Relaxed structures: Pm-3n W(111) on R3m InSe(0001)

1 cell of W(111) on 3 of InSe(0001), with [1-10] along [10-10]; the film is strained by −2.2% and −2.2% in the plane and +2.2% along its normal. The learned potential PET-MAD placed the film on the substrate, for up to three pairs of terminations. DFT then relaxed up to 6 Å on each side of the interface, with the rest of the substrate held and the rest of the film rigid, and the same atoms of each slab alone.

The strained slab of Pm-3n W(111) alone (W32), relaxed in r2SCAN+rVV10:
32
Lattice="0 6.9663 0 -6.033 -3.4832 0 0 0 24" pbc="T T F"
W -2.692 -1.074 6.649
W -3.686 3.252 6.642
W -5.49 -1.542 6.65
W -1.95 1.371 7.214
W -4.528 0.486 7.924
W -5.917 3.063 7.928
W -1.424 4.046 7.93
W -3.957 -2.112 8.79
W -1.914 -0.355 9.457
W -3.458 2.204 9.46
W -0.47 2.261 9.459
W -5.967 1.368 10.202
W -5.472 -2.988 10.945
W -3.955 -0.364 10.948
W -2.442 3.978 10.946
W -1.946 1.369 11.701
W -5.972 -0.385 12.443
W -4.449 2.239 12.444
W -1.45 5.731 12.444
W -3.957 -2.115 13.172
W -3.438 0.486 13.924
W -0.438 0.515 13.922
W -1.963 3.102 13.922
W -5.966 1.369 14.59
W -2.437 -1.303 15.442
W -5.421 -1.206 15.435
W -4.012 3.126 15.44
W -1.946 1.37 16.181
W -4.462 0.698 16.816
W -1.256 3.881 16.818
W -0.113 6.489 16.812
W -3.957 -2.109 17.341

The interface (In18Se18W32), relaxed in r2SCAN+rVV10:
68
Lattice="0 6.9663 0 -6.033 -3.4832 0 0 0 48" pbc="T T F"
Se -6.028 -3.477 6.704
Se -4.017 0.006 6.704
Se -2.006 3.489 6.704
In -6.028 -1.155 7.977
In -2.006 -1.155 7.977
In -4.017 2.328 7.977
In -2.011 -1.161 10.773
In -4.022 2.322 10.773
In 0 2.322 10.773
Se -4.022 0 12.043
Se 0 0 12.043
Se -2.011 3.483 12.043
Se -2.011 -1.161 15.147
Se -4.022 2.322 15.147
Se 0 2.322 15.147
In -4.022 -2.322 16.417
In -2.011 1.161 16.417
In 0 4.644 16.417
In -4.022 -2.322 19.205
In -2.011 1.161 19.205
In 0 4.644 19.205
Se -2.011 -1.161 20.475
Se -4.022 2.322 20.475
Se 0 2.322 20.475
Se -4.022 -2.322 23.58
Se -2.011 1.161 23.58
Se 0 4.644 23.58
In -6.031 3.451 24.79
In -2.031 3.497 24.78
In -3.999 0.004 24.992
In -5.974 -2.733 27.429
In -1.619 3.163 27.502
In -4.259 -0.325 27.983
Se -0.29 5.187 28.718
Se -3.668 3.643 29.198
Se -1.707 0.981 29.906
W -4.295 1.304 30.39
W -3.851 -1.359 31.02
W -2.067 3.222 31.208
W -0.83 5.812 31.167
W -0.128 1.385 31.875
W -5.682 0.532 32.548
W -2.741 0.416 32.588
W -4.169 3.064 32.574
W -2.188 4.847 33.354
W -4.686 -1.239 34.073
W -1.674 2.21 34.055
W -0.155 6.594 34.078
W -4.184 1.364 34.815
W -2.177 -0.383 35.561
W -3.674 3.967 35.566
W -0.651 3.962 35.561
W -0.159 1.357 36.308
W -4.18 -0.394 37.067
W -5.699 2.232 37.067
W -2.665 2.234 37.069
W -2.171 4.84 37.783
W -1.63 0.469 38.527
W -0.191 3.075 38.526
W -4.691 4.008 38.528
W -4.18 1.358 39.19
W -3.602 -1.222 40.035
W -2.237 3.143 40.039
W -0.667 5.628 40.04
W -0.161 1.357 40.795
W -5.444 0.333 41.348
W -2.663 0.763 41.345
W -4.434 2.969 41.346

The strained slab of Pm-3n W(111) alone (W32), relaxed in r2SCAN+rVV10:
32
Lattice="0 6.9663 0 -6.033 -3.4832 0 0 0 24" pbc="T T F"
W -4.181 1.361 6.618
W -3.712 -1.454 7.186
W -1.988 3.177 7.184
W -0.818 5.832 7.189
W -0.163 1.356 7.802
W -2.709 0.445 8.546
W -5.704 0.528 8.544
W -4.136 3.082 8.543
W -2.174 4.836 9.392
W -4.706 -1.251 10.065
W -1.667 2.204 10.064
W -0.145 6.591 10.067
W -4.184 1.353 10.818
W -2.185 -0.383 11.558
W -3.678 3.954 11.557
W -0.653 3.974 11.558
W -0.161 1.353 12.302
W -4.182 -0.398 13.061
W -5.701 2.228 13.061
W -2.668 2.23 13.063
W -2.173 4.836 13.776
W -1.633 0.464 14.521
W -0.193 3.07 14.52
W -4.693 4.004 14.522
W -4.182 1.353 15.183
W -3.604 -1.226 16.029
W -2.239 3.138 16.032
W -0.669 5.623 16.033
W -0.163 1.353 16.789
W -5.446 0.328 17.342
W -2.666 0.759 17.339
W -4.436 2.965 17.34
